Relaxed structures: I41/amd Sn(100) on I4/mmm Pa(101)

4 cells of Sn(100) on 7 of Pa(101), with [011] along [1-3-1]; the film is strained by −3.0% and −4.3% in the plane and +2.6% along its normal. The learned potential PET-MAD placed the film on the substrate, for up to three pairs of terminations. DFT then relaxed up to 6 Å on each side of the interface, with the rest of the substrate held and the rest of the film rigid, and the same atoms of each slab alone.

The interface (Pa35Sn32), relaxed in r2SCAN+rVV10:
67
Lattice="-5.5876 3.0901 0 -5.568 -9.2702 0 0 0 35.84" pbc="T T F"
Pa -9.219 -7.116 7.058
Pa -6.028 -7.116 7.058
Pa -8.426 -4.026 7.058
Pa -5.236 -4.026 7.058
Pa -7.633 -0.936 7.058
Pa -4.443 -0.936 7.058
Pa -1.253 -0.936 7.058
Pa -10.319 -5.517 9.473
Pa -7.129 -5.517 9.473
Pa -3.939 -5.517 9.473
Pa -6.336 -2.427 9.473
Pa -3.146 -2.427 9.473
Pa -5.543 0.663 9.473
Pa -2.353 0.663 9.473
Pa -8.778 -6.81 11.975
Pa -5.588 -6.81 11.975
Pa -7.985 -3.72 11.975
Pa -4.795 -3.72 11.975
Pa -7.192 -0.63 11.975
Pa -4.002 -0.63 11.975
Pa -0.812 -0.63 11.975
Pa -7.144 -7.948 14.396
Pa -6.3 -4.935 14.418
Pa -3.146 -4.885 14.409
Pa -5.569 -1.829 14.414
Pa -2.432 -1.745 14.37
Pa -4.785 1.26 14.415
Pa -9.511 -4.899 14.513
Pa -4.743 -6.382 16.808
Pa -4.082 -2.949 16.844
Pa -0.337 -0.366 16.777
Pa -6.663 -0.122 16.814
Pa -7.861 -6.106 16.881
Pa -7.227 -3.159 16.859
Pa -3.316 0.316 16.882
Sn -5.926 -8.114 19.449
Sn -5.837 -4.964 19.375
Sn -2.899 -4.32 19.415
Sn -2.696 -1.243 19.449
Sn -8.683 -4.198 19.543
Sn -5.627 -1.956 19.465
Sn -5.549 0.958 19.587
Sn -8.612 -7.134 19.74
Sn -5.737 -8.338 22.448
Sn -5.767 -5.226 22.403
Sn -2.926 -4.08 22.419
Sn -2.912 -0.987 22.433
Sn -8.56 -4.042 22.491
Sn -5.699 -2.165 22.453
Sn -5.715 0.921 22.527
Sn -8.509 -7.154 22.595
Sn -5.723 -8.636 25.482
Sn -8.52 -6.847 25.484
Sn -5.728 -5.546 25.482
Sn -8.525 -3.757 25.484
Sn -2.942 -3.757 25.484
Sn -5.733 -2.456 25.482
Sn -2.947 -0.667 25.484
Sn -5.738 0.634 25.482
Sn -5.728 -8.348 28.467
Sn -8.521 -7.123 28.473
Sn -5.733 -5.258 28.467
Sn -8.526 -4.033 28.473
Sn -2.943 -4.033 28.473
Sn -5.738 -2.168 28.467
Sn -2.948 -0.943 28.473
Sn -5.743 0.922 28.467

The strained slab of I41/amd Sn(100) alone (Sn32), relaxed in r2SCAN+rVV10:
32
Lattice="-5.5876 3.0901 0 -5.568 -9.2702 0 0 0 22.4" pbc="T T F"
Sn -6.142 -8.842 6.765
Sn -6.147 -5.752 6.767
Sn -8.95 -4.313 6.77
Sn -3.366 -4.313 6.767
Sn -6.152 -2.662 6.768
Sn -3.372 -1.223 6.77
Sn -6.157 0.428 6.767
Sn -3.375 1.867 6.77
Sn -6.15 -8.91 9.712
Sn -8.936 -7.335 9.716
Sn -6.155 -5.821 9.713
Sn -8.94 -4.245 9.716
Sn -3.358 -4.245 9.714
Sn -6.16 -2.73 9.714
Sn -3.362 -1.155 9.716
Sn -6.165 0.36 9.714
Sn -8.939 -7.23 12.7
Sn -6.147 -5.93 12.698
Sn -8.944 -4.14 12.7
Sn -3.361 -4.14 12.7
Sn -6.152 -2.84 12.698
Sn -3.366 -1.05 12.7
Sn -6.157 0.25 12.698
Sn -0.574 0.25 12.698
Sn -6.147 -8.731 15.683
Sn -6.152 -5.641 15.683
Sn -8.944 -4.416 15.689
Sn -3.362 -4.416 15.689
Sn -6.157 -2.551 15.683
Sn -3.367 -1.326 15.689
Sn -6.161 0.539 15.683
Sn -3.371 1.764 15.689
